Relaxed surfaces of RbY21Ni14Si14Cl14 (P-3)

Miller indices refer to the conventional cell with roughly a = 10.5 Å, c = 15.7 Å. A slab's termination, or an adsorbate's site, needn't be the most stable one. Unless it was free, the lattice is the bulk crystal's, which may come from another functional.

A (3-2-11) slab (56 Cl, 56 Ni, 4 Rb, 56 Si and 84 Y atoms), relaxed in r2SCAN+rVV10 with the first 93 atoms held:
256
Lattice="18.8839 0 0 -4.2944 23.634 0 0 0 29.2912" pbc="T T F"
Cl 12.397 13.036 12.264
Ni 5.934 18.651 12.268
Y 3.063 17.755 12.363
Ni 0.197 16.871 12.462
Y 9.969 21.498 12.501
Cl 12.613 22.523 12.473
Si 12.37 6.019 12.626
Si 7.205 20.54 12.573
Cl 6.976 4.027 12.73
Y 9.623 5.041 12.702
Ni 0.516 9.675 12.746
Y 16.525 8.78 12.847
Ni 13.659 7.888 12.94
Y 4.55 12.515 13.002
Cl 7.204 13.548 12.953
Si 1.788 11.558 13.071
Rb 11.672 16.109 13.083
Si 2.671 20.661 13.096
Ni 13.979 0.697 13.226
Cl -2.744 18.671 13.213
Y -0.09 19.704 13.164
Y 6.818 23.439 13.319
Cl 1.778 4.558 13.436
Ni 3.943 22.544 13.42
Si 15.267 2.566 13.541
Y 18.014 3.544 13.464
Si 16.139 11.679 13.593
Cl 10.73 9.696 13.694
Y 13.374 10.721 13.666
Ni 4.262 15.348 13.704
Y 1.397 14.464 13.804
Ni -1.475 13.568 13.899
Cl 10.946 19.183 13.902
Si 5.53 17.224 14.019
Y 8.238 18.229 13.967
Y 7.965 1.757 14.137
Si 10.713 2.713 14.066
Cl 5.287 0.71 14.204
Ni -1.153 6.378 14.182
Y 14.858 5.481 14.278
Ni 11.99 4.587 14.374
Y 2.887 9.217 14.441
Cl 5.529 10.24 14.382
Si 0.135 8.247 14.493
Cl 14.451 15.378 14.628
Y -1.75 16.417 14.614
Si 0.993 17.377 14.55
Ni 8.018 21.028 14.663
Y 5.148 20.137 14.762
Y 16.34 0.223 14.91
Cl 0.139 1.262 14.895
Ni 2.277 19.245 14.86
Si 14.454 8.392 15.03
Si 9.302 22.896 14.973
Cl 9.06 6.4 15.141
Y 11.702 7.423 15.082
Ni 2.599 12.052 15.15
Y -0.268 11.158 15.245
Ni 15.742 10.261 15.341
Cl 9.303 15.93 15.319
Y 6.625 14.883 15.387
Si 3.877 13.927 15.457
Si 4.765 23.05 15.504
Ni 16.065 3.072 15.625
Cl -0.651 21.091 15.621
Y 2.057 22.045 15.557
Y 13.193 2.176 15.719
Ni 10.328 1.291 15.819
Cl 3.86 6.943 15.829
Si 17.335 4.96 15.93
Y 1.216 5.918 15.857
Si -0.678 14.074 15.982
Cl 12.811 12.082 16.087
Y 15.459 13.096 16.059
Ni 6.352 17.73 16.103
Y 3.477 16.834 16.204
Ni 0.611 15.943 16.297
Cl 13.04 21.603 16.31
Rb 2.918 0.53 16.44
Si 7.624 19.613 16.428
Y 10.386 20.57 16.359
Y 10.04 4.124 16.521
Si 12.801 5.082 16.452
Cl 7.386 3.092 16.57
Ni 0.931 8.751 16.583
Y 16.948 7.86 16.676
Ni 14.073 6.965 16.777
Y 4.966 11.598 16.821
Cl 7.614 12.612 16.793
Si 2.219 10.621 16.898
Y 0.326 18.776 17.023
Si 3.09 19.734 16.95
Cl -2.318 17.751 17.05
Y 12.357 3.798 8.074
Ni 9.708 3.138 8.25
Si 16.202 7.122 8.326
Si -1.542 16.003 8.253
Ni 14.461 5.646 8.362
Y 0.234 7.873 8.385
Cl 2.933 8.459 8.408
Cl 12.3 13.851 8.357
Y 2.539 18.408 8.549
Si 12.366 6.659 8.624
Y 14.751 14.917 8.613
Ni -0.131 17.653 8.714
Ni 4.67 20.263 8.82
Si 6.418 21.723 8.809
Y 9.382 22.557 8.812
Cl 11.987 23.162 8.818
Cl 6.926 5.008 8.904
Y 9.55 5.811 8.901
Ni 14.11 8.121 8.977
Y 16.302 9.916 9.062
Ni 0.145 10.663 9.077
Si 2.586 21.272 9.105
Si 1.37 12.567 9.15
Y 4.061 13.57 9.285
Cl 6.664 14.186 9.345
Cl 1.205 5.481 9.44
Y -0.334 20.442 9.399
Ni 4.316 22.761 9.417
Y 10.818 0.871 9.533
Ni 13.522 1.697 9.493
Si 14.776 3.595 9.557
Y 17.417 4.652 9.59
Cl -2.914 19.819 9.687
Cl 10.591 10.589 9.834
Si 15.714 12.66 9.78
Rb 5.775 7.855 9.908
Y 13.022 11.724 9.901
Y 0.935 15.381 9.927
Cl 10.32 20.129 9.912
Ni -1.795 14.504 9.963
Ni 3.775 16.341 9.997
Si 5.038 18.228 10.028
Y 7.662 19.315 10.062
Cl 5.175 1.609 10.299
Y 7.605 2.689 10.336
Si 10.377 3.625 10.338
Ni 17.288 7.332 10.36
Ni 11.673 5.48 10.494
Y 2.407 10.182 10.524
Cl 5.078 11.095 10.494
Si -0.323 9.193 10.737
Y -2.182 17.416 10.743
Y 14.52 6.346 10.797
Cl 14.036 16.328 10.834
Si 0.619 18.252 10.755
Ni 7.56 21.986 10.811
Cl -0.384 2.326 10.912
Y 15.933 1.178 10.966
Ni 1.921 20.133 10.98
Cl 8.757 7.373 11.087
Y 11.465 8.35 11.06
Si 14.127 9.316 11.089
Si 13.153 0.206 11.192
Y 4.761 21.001 11.247
Ni 2.201 12.945 11.295
Y -0.667 12.136 11.412
Cl 8.842 16.968 11.439
Ni 15.386 11.176 11.477
Y 6.206 15.853 11.455
Y 1.713 22.963 11.508
Si 8.672 0.315 11.575
Ni 15.66 3.961 11.721
Si 3.414 14.843 11.663
Cl -0.906 22.012 11.665
Y 12.817 3.108 11.943
Ni 9.943 2.177 11.973
Y 0.808 6.819 12.029
Cl 3.452 7.852 12.032
Si 17.002 5.856 12.126
Si -1.092 15.026 12.134
Y 15.131 13.998 12.235
Y 7.232 22.522 17.123
Ni 10.058 23.425 17.053
Cl 2.166 3.586 17.237
Y 18.34 2.632 17.28
Ni 4.378 21.669 17.347
Si 15.676 1.61 17.387
Si 16.533 10.777 17.395
Cl 11.161 8.793 17.502
Y 13.813 9.822 17.488
Y 1.786 13.525 17.618
Ni 4.632 14.438 17.562
Ni -1.069 12.678 17.759
Cl 11.187 18.252 17.847
Si 11.179 1.802 17.859
Ni -0.801 5.464 18.048
Si 5.891 16.307 17.96
Y 8.563 17.293 18.018
Y 8.392 0.801 18.074
Y 15.26 4.507 18.111
Cl 1.465 23.311 18.08
Ni 12.397 3.698 18.238
Y 3.2 8.203 18.332
Si 1.43 16.439 18.318
Y 5.533 19.272 18.28
Si 0.468 7.332 18.401
Cl 5.92 9.265 18.357
Ni 8.364 20.134 18.549
Cl 14.928 14.345 18.586
Y -1.37 15.52 18.555
Cl 0.546 0.297 18.682
Ni 2.751 18.279 18.711
Si 14.941 7.453 18.787
Si 9.665 22.02 18.757
Y 12.467 22.855 18.774
Y 0.155 10.375 18.947
Cl 9.528 5.564 19.035
Y 12.204 6.465 19.002
Ni 2.904 11.102 19.072
Y 6.967 13.892 19.138
Ni 16.237 9.315 19.163
Cl 9.395 15.005 19.212
Si 4.262 12.964 19.253
Ni 10.827 0.292 19.516
Cl 4.055 5.897 19.463
Y 2.647 20.947 19.475
Si 5.28 22.041 19.527
Y 13.652 1.256 19.598
Ni 16.377 2.129 19.56
Y 1.58 4.913 19.605
Cl -0.021 20.18 19.598
Si 17.771 3.959 19.729
Rb 8.888 8.862 19.679
Cl 13.2 20.45 19.828
Y 16.042 12.048 19.875
Si -0.247 13.153 19.864
Ni 1.007 14.999 19.985
Y 3.721 15.716 19.983
Cl 13.401 11.153 20.087
Ni 5.946 17.499 20.097
Y 10.621 19.825 20.105
Cl 7.929 2.469 20.181
Y 10.532 3.082 20.231
Si 13.232 4.072 20.381
Ni 14.454 5.977 20.439
Si 7.693 18.978 20.417
Y 17.18 6.665 20.494
Ni 0.562 8.397 20.504
Y 5.055 10.7 20.509
Cl 7.613 11.666 20.73
Cl -1.713 17.185 20.695
Y 0.897 17.761 20.684
Si 3.865 18.506 20.734
Ni 5.61 19.99 20.718
Si 2.433 9.612 20.759
Ni 10.417 22.622 20.8
Y -0.157 1.711 20.903
Y 7.763 21.83 20.983
Cl 11.721 8.177 21.138
Y 14.428 8.785 21.141
Cl 2.288 2.786 21.161
Si -1.53 9.414 21.161
Si 16.131 0.627 21.268
